Relaxed surfaces of Ca13Ba2Pt6In3 (C2/m)

Miller indices refer to the conventional cell with roughly a = 26.6 Å, b = 11.3 Å, c = 9.3 Å, beta = 94.5°. A slab's termination, or an adsorbate's site, needn't be the most stable one. Unless it was free, the lattice is the bulk crystal's, which may come from another functional.

A (100) slab with Ba4Ca11In3Pt4 beyond the crystal's formula (Ba10Ca50In12Pt22), relaxed in r2SCAN:
94
Lattice="9.2462 0 0 0 11.3239 0 0 0 43.4368" pbc="T T F"
Ba 7.029 0 8.052
Ba 2.045 5.662 8.715
Ca 7.264 3.784 9.614
Ca 7.264 7.54 9.614
Ba 3.178 0 9.838
In 1.039 2.861 10.644
In 1.039 8.463 10.644
Pt 6.017 1.403 10.673
Pt 6.017 9.921 10.673
Ca 8.642 0 11.258
Ca 4.266 3.648 11.721
Ca 4.266 7.676 11.721
Pt 6.578 5.662 11.758
Ca 0.31 5.662 12.338
Ca 7.484 2.837 12.901
Ca 7.484 8.487 12.901
Ca 5.45 0 13.328
Ca 1.523 1.944 13.874
Ca 1.523 9.38 13.874
Pt 8.356 0 14.054
Ca 6.49 5.662 14.728
In 4.602 2.827 15.019
Pt 9.23 4.249 15.015
Pt 9.23 7.075 15.015
In 4.602 8.497 15.019
Ca 2.7 5.662 15.317
Pt 0.853 0 16.14
Ca 7.697 1.965 16.213
Ca 7.697 9.359 16.213
Ca 3.706 0 16.695
Ca 1.701 2.86 17.224
Ca 1.701 8.464 17.224
Ca 8.892 5.662 17.648
Ca 4.938 3.77 18.253
Pt 2.552 5.662 18.308
Ca 4.938 7.554 18.253
Ca 0.733 0 19.019
Pt 3.357 1.506 19.376
In 8.155 2.826 19.394
In 8.155 8.498 19.394
Pt 3.357 9.818 19.376
Ba 6.153 0 19.672
Pt 4.23 5.662 20.546
Ca 1.871 3.754 20.617
Ca 1.871 7.57 20.617
Ba 7.362 5.662 21.258
Ca 5.085 2.831 21.718
Ca 5.085 8.493 21.718
Ba 2.808 0 22.179
Ca 8.299 1.908 22.82
Ca 8.299 9.416 22.82
Pt 5.94 0 22.891
Ba 4.017 5.662 23.765
In 2.015 2.836 24.042
In 2.015 8.488 24.042
Pt 6.812 4.156 24.061
Pt 6.812 7.168 24.061
Ca 0.19 5.662 24.418
Pt 7.618 0 25.128
Ca 5.232 1.892 25.184
Ca 5.232 9.432 25.184
Ca 1.278 0 25.789
Ca 8.469 2.802 26.212
Ca 8.469 8.522 26.212
Ca 6.464 5.662 26.742
Ca 2.473 3.697 27.223
Ca 2.473 7.627 27.223
Pt 0.071 5.662 27.297
Ca 7.47 0 28.12
Pt 0.94 1.413 28.422
In 5.567 2.835 28.418
In 5.567 8.489 28.418
Pt 0.94 9.911 28.422
Ca 3.68 0 28.708
Pt 1.814 5.662 29.383
Ca 8.647 3.718 29.563
Ca 8.647 7.606 29.563
Ca 4.72 5.662 30.109
Ca 2.686 2.825 30.536
Ca 2.686 8.498 30.536
Ca 0.614 0 31.098
Pt 3.592 0 31.679
Ca 5.903 2.014 31.716
Ca 5.903 9.31 31.716
Ca 1.527 5.662 32.179
In 9.13 2.801 32.793
Pt 4.153 4.259 32.764
Pt 4.153 7.064 32.764
In 9.13 8.523 32.793
Ba 6.992 5.662 33.599
Ca 2.906 1.878 33.823
Ca 2.906 9.446 33.823
Ba 8.125 0 34.722
Ba 3.141 5.662 35.385

A (100) slab with Ba6Ca7In3Pt6 beyond the crystal's formula (Ba12Ca46In12Pt24), relaxed in r2SCAN:
94
Lattice="9.2462 0 0 0 11.3239 0 0 0 41.641" pbc="T T F"
Ba 1.365 0 7.813
Ba 6.183 2.195 8.216
Ba 6.183 9.129 8.216
Pt 4.124 0 8.844
Ba 2.334 5.662 8.915
In 0.167 2.815 9.791
In 0.167 8.508 9.791
Pt 4.979 4.288 10.012
Pt 4.979 7.036 10.012
Ca 7.635 5.662 10.137
Ca 3.311 1.995 10.847
Ca 3.311 9.328 10.847
Pt 5.781 0 10.945
Ca 8.693 0 11.445
Ca 6.594 2.784 11.935
Ca 6.594 8.54 11.935
Ca 4.538 5.662 12.548
Ca 0.607 3.733 12.958
Ca 0.607 7.591 12.958
Pt 7.459 5.662 13.062
Ca 5.611 0 13.833
Pt 8.342 1.417 14.131
Pt 8.342 9.907 14.131
In 3.687 2.825 14.168
In 3.687 8.499 14.168
Ca 1.794 0 14.446
Pt 9.17 5.662 15.211
Ca 6.794 3.705 15.272
Ca 6.794 7.619 15.272
Ca 2.765 5.662 15.82
Ca 0.781 2.797 16.324
Ca 0.781 8.526 16.324
Ca 7.977 0 16.756
Pt 1.633 0 17.428
Ca 4.025 1.888 17.367
Ca 4.025 9.435 17.367
Ca 9.053 5.662 18.106
In 7.239 2.838 18.488
Pt 2.432 4.144 18.484
Pt 2.432 7.18 18.484
In 7.239 8.486 18.488
Ba 5.225 5.662 18.755
Pt 3.314 0 19.663
Ca 0.948 1.905 19.724
Ca 0.948 9.419 19.724
Ba 6.447 0 20.374
Ca 4.161 2.831 20.821
Ca 4.161 8.493 20.821
Ba 1.875 5.662 21.267
Ca 7.375 3.757 21.917
Ca 7.375 7.567 21.917
Pt 5.009 5.662 21.979
Ba 3.097 0 22.886
Pt 5.891 1.518 23.157
In 1.084 2.824 23.153
In 1.084 8.5 23.153
Pt 5.891 9.806 23.157
Ca 8.516 0 23.535
Pt 6.69 5.662 24.213
Ca 4.298 3.773 24.274
Ca 4.298 7.55 24.274
Ca 0.346 5.662 24.885
Ca 7.542 2.864 25.318
Ca 7.542 8.459 25.318
Ca 5.558 0 25.821
Pt 8.399 0 26.43
Ca 1.528 1.957 26.369
Ca 1.528 9.367 26.369
Ca 6.529 5.662 27.195
In 4.636 2.837 27.473
Pt 9.227 4.245 27.51
Pt 9.227 7.079 27.51
In 4.636 8.487 27.473
Ca 2.712 5.662 27.808
Pt 0.863 0 28.579
Ca 7.716 1.929 28.683
Ca 7.716 9.395 28.683
Ca 3.785 0 29.093
Ca 1.729 2.878 29.706
Ca 1.729 8.446 29.706
Ca 8.876 5.662 30.196
Pt 2.541 5.662 30.696
Ca 5.011 3.666 30.794
Ca 5.011 7.657 30.794
Ca 0.688 0 31.504
Pt 3.344 1.374 31.629
Pt 3.344 9.95 31.629
In 8.156 2.847 31.85
In 8.156 8.477 31.85
Ba 5.989 0 32.726
Pt 4.199 5.662 32.797
Ba 2.14 3.467 33.425
Ba 2.14 7.857 33.425
Ba 6.958 5.662 33.829

A (100) slab with Ba6Ca26In2Pt10 beyond the crystal's formula (Ba18Ca104In20Pt46), relaxed in r2SCAN:
188
Lattice="14.6193 0 0 2.9234 14.324 0 0 0 43.4368" pbc="T T F"
Ba 12.927 1.848 7.886
Ba 7.304 9.188 7.887
Ca 13.773 5.807 8.476
Ca 3.254 9.152 8.474
Ba 14.249 9.407 8.782
Ca 1.763 3.846 9.599
Ca 4.653 6.204 9.6
Pt 1.651 6.932 9.571
Ca 10.481 11.013 9.64
Ca 13.43 13.422 9.64
Ba 10.458 4.555 10.044
Ba 5.144 12.15 10.041
Pt 13.617 3.555 10.389
Pt 5.49 8.855 10.388
In 11.601 7.939 10.536
In 16.218 11.706 10.535
Pt 11.415 1.638 10.662
Pt 7.81 10.631 10.661
Ca 14.148 0.613 11.136
Ca 8.266 7.747 11.138
Pt 2.807 5.516 11.734
Ca 14.362 6.227 11.794
Ca 2.723 8.66 11.794
Pt 11.566 12.693 11.781
Ca 8.644 1.339 11.852
Ca 8.657 13.285 11.852
Ca 4.637 3.275 12.414
Ca 13.406 10.44 12.402
Ca 1.07 3.215 12.943
Ca 5.408 6.758 12.944
Ca 9.877 10.241 12.904
Ca 14.306 13.857 12.904
Ca 12.226 2.955 13.274
Ca 6.355 10.099 13.273
Ca 11.215 7.147 13.844
Ca 2.45 11.927 13.843
Ca 2.474 0.05 13.92
Ca 8.229 4.749 13.922
Pt 14.107 0.713 13.963
Pt 8.176 7.807 13.964
Ca 2.67 5.683 14.742
Ca 11.461 12.821 14.744
In 9.522 1.801 15.017
Pt 3.293 2.686 14.986
Pt 5.483 4.473 14.987
In 13.876 5.377 15.038
In 3.653 8.966 15.038
Pt 12.064 9.824 15.007
Pt 14.276 11.631 15.006
In 8.027 12.517 15.016
Ca 6.108 1.472 15.324
Ca 14.887 8.624 15.349
Pt 9.301 6.497 16.108
Pt 3.47 13.673 16.105
Ca 0.545 2.432 16.209
Ca 6.281 7.115 16.21
Ca 9.311 9.568 16.194
Ca 15.078 14.277 16.193
Ca 11.115 4.285 16.692
Ca 5.274 11.451 16.691
Ca 3.302 0.498 17.245
Ca 7.623 4.027 17.247
Ca 12.074 7.638 17.209
Ca 16.417 11.182 17.208
Ca 4.171 3.844 17.665
Ca 12.945 11.003 17.653
Ca 8.979 0.944 18.263
Pt 6.007 1.596 18.319
Ca 14.82 5.712 18.265
Ca 3.135 8.108 18.264
Pt 14.778 8.757 18.319
Ca 8.974 12.877 18.262
Ca 9.237 6.595 19.006
Ca 3.386 13.755 19.002
In 1.504 2.629 19.396
Pt 9.728 3.608 19.367
Pt 12.061 5.515 19.372
In 5.899 6.212 19.399
In 10.276 9.791 19.378
Pt 3.881 10.771 19.37
Pt 6.214 12.675 19.365
In 14.663 13.378 19.375
Ba 12.663 2.396 19.668
Ba 6.817 9.555 19.668
Pt 7.065 0.301 20.556
Ca 4.092 0.92 20.628
Ca 7.052 3.336 20.63
Pt 15.835 7.462 20.559
Ca 12.864 8.085 20.613
Ca 15.819 10.499 20.612
Ba 3.198 5.038 21.269
Ba 11.968 12.198 21.264
Ca 9.795 1.433 21.718
Ca 14.179 5.016 21.719
Ca 3.947 8.595 21.718
Ca 8.334 12.174 21.717
Ba 10.545 4.992 22.173
Ba 4.695 12.152 22.168
Ca 0.877 1.945 22.809
Ca 6.693 6.69 22.825
Ca 9.649 9.104 22.824
Ca 15.461 13.854 22.807
Pt 12.524 2.564 22.881
Pt 6.677 9.728 22.878
Ba 6.926 0.469 23.769
Ba 15.696 7.634 23.769
In 3.466 0.237 24.041
In 16.613 10.977 24.038
In 7.85 3.811 24.061
Pt 1.679 4.514 24.072
Pt 4.013 6.419 24.066
In 12.237 7.398 24.059
Pt 10.451 11.675 24.064
Pt 12.784 13.581 24.07
Ca 4.508 3.434 24.435
Ca 13.275 10.595 24.431
Pt 13.582 1.269 25.118
Pt 7.734 8.433 25.118
Ca 10.61 1.922 25.174
Ca 13.538 4.312 25.175
Ca 4.759 9.082 25.173
Ca 7.692 11.478 25.172
Ca 9.567 6.186 25.784
Ca 3.722 13.345 25.772
Ca 1.667 2.367 26.192
Ca 6.096 6.007 26.229
Ca 10.438 9.552 26.228
Ca 14.889 13.163 26.19
Ca 2.619 5.738 26.746
Ca 11.397 12.905 26.745
Ca 4.425 0.434 27.228
Ca 7.435 2.913 27.244
Ca 13.202 7.621 27.243
Ca 16.231 10.075 27.227
Pt 4.424 3.517 27.331
Pt 13.212 10.692 27.329
Ca 13.481 1.393 28.112
Ca 7.625 8.565 28.088
In 10.067 1.065 28.42
In 14.486 4.673 28.421
Pt 8.236 5.558 28.431
Pt 10.449 7.365 28.43
In 4.241 8.223 28.399
In 8.637 11.812 28.399
Pt 17.03 12.716 28.45
Pt 1.677 0.18 28.45
Ca 11.052 4.368 28.692
Ca 5.223 11.506 28.695
Pt 5.482 2.152 29.474
Ca 2.495 2.816 29.517
Pt 14.336 9.382 29.473
Ca 14.283 12.441 29.515
Ca 5.443 5.262 29.594
Ca 11.298 10.043 29.593
Ca 1.538 7.091 30.163
Ca 10.287 14.235 30.162
Ca 8.207 3.332 30.533
Ca 12.635 6.949 30.533
Ca 2.485 10.432 30.493
Ca 6.823 13.974 30.494
Ca 9.107 6.75 31.035
Ca 3.257 13.914 31.023
Ca 10.945 1.527 31.585
Ca 13.856 3.904 31.585
Ca 5.17 8.53 31.643
Ca 8.15 10.963 31.643
Pt 10.946 4.496 31.656
Pt 5.086 11.674 31.703
Ca 5.441 2.253 32.301
Ca 14.247 9.443 32.299
Pt 8.175 1.228 32.775
Pt 14.702 6.559 32.776
In 6.294 5.483 32.902
In 10.911 9.251 32.901
Pt 2.403 8.334 33.048
Pt 8.895 13.634 33.048
Ba 2.749 5.039 33.396
Ba 12.055 12.635 33.393
Ca 9.082 3.768 33.797
Ca 12.032 6.177 33.797
Ca 3.241 10.985 33.837
Ca 6.131 13.343 33.837
Pt 6.242 10.258 33.866
Ba 8.263 7.782 34.655
Ca 4.639 8.037 34.963
Ca 8.74 11.382 34.961
Ba 6.662 1.018 35.551
Ba 15.208 8.002 35.55

A (100) slab with Ba4Ca2 beyond the crystal's formula (Ba8Ca28In6Pt12), relaxed in r2SCAN:
54
Lattice="9.2462 0 0 0 11.3239 0 0 0 33.298" pbc="T T F"
Ba 4.976 0 7.881
Ba 6.039 5.662 9.476
Ca 3.196 2.79 10.136
Ca 3.196 8.534 10.136
Ba 0.751 0 10.17
Pt 4.038 0 10.752
Ca 6.431 1.863 11.213
Ca 6.431 9.461 11.213
Pt 4.953 4.193 12.102
Ba 2.143 5.662 12.115
Pt 4.953 7.131 12.102
In 0.201 2.794 12.235
In 0.201 8.53 12.235
Ca 7.608 5.662 12.763
Pt 5.729 0 13.376
Ca 3.388 1.853 13.41
Ca 3.388 9.471 13.41
Ca 8.674 0 13.991
Ca 6.601 2.81 14.493
Ca 6.601 8.514 14.493
Ca 4.619 5.662 14.972
Ca 0.61 3.701 15.483
Ca 0.61 7.623 15.483
Pt 7.464 5.662 15.592
Ca 5.603 0 16.362
Pt 8.323 1.412 16.649
In 3.7 2.846 16.649
In 3.7 8.478 16.649
Pt 8.323 9.912 16.649
Ca 1.796 0 16.936
Pt 9.181 5.662 17.706
Ca 6.789 3.701 17.815
Ca 6.789 7.623 17.815
Ca 2.78 5.662 18.326
Ca 0.798 2.81 18.805
Ca 0.798 8.514 18.805
Ca 7.972 0 19.307
Pt 1.67 0 19.922
Ca 4.011 1.853 19.888
Ca 4.011 9.471 19.888
Ca 9.037 5.662 20.535
In 7.198 2.794 21.063
In 7.198 8.53 21.063
Pt 2.446 4.193 21.196
Ba 5.256 5.662 21.183
Pt 2.446 7.131 21.196
Ca 0.968 1.863 22.085
Ca 0.968 9.461 22.085
Pt 3.361 0 22.546
Ba 6.648 0 23.128
Ca 4.203 2.79 23.162
Ca 4.203 8.534 23.162
Ba 1.36 5.662 23.822
Ba 2.423 0 25.417
